Relaxed crystal structures

Ag2CdSnTeSe3 (Cm), relaxed in r2SCAN+rVV10:
{"group": "Cm", "cell": {"a": 8.676, "b": 8.521, "c": 7.563, "beta": 124.35}, "sites": [["Ag", "4b", 0, 0.2317, 0], ["Cd", "2a", 0.4838, 0, 0.477], ["Sn", "2a", 0.9765, 0, 0.4829], ["Te", "2a", 0.3607, 0, 0.7516], ["Se", "2a", 0.8563, 0, 0.7232], ["Se", "4b", 0.3639, 0.2592, 0.2351]]}
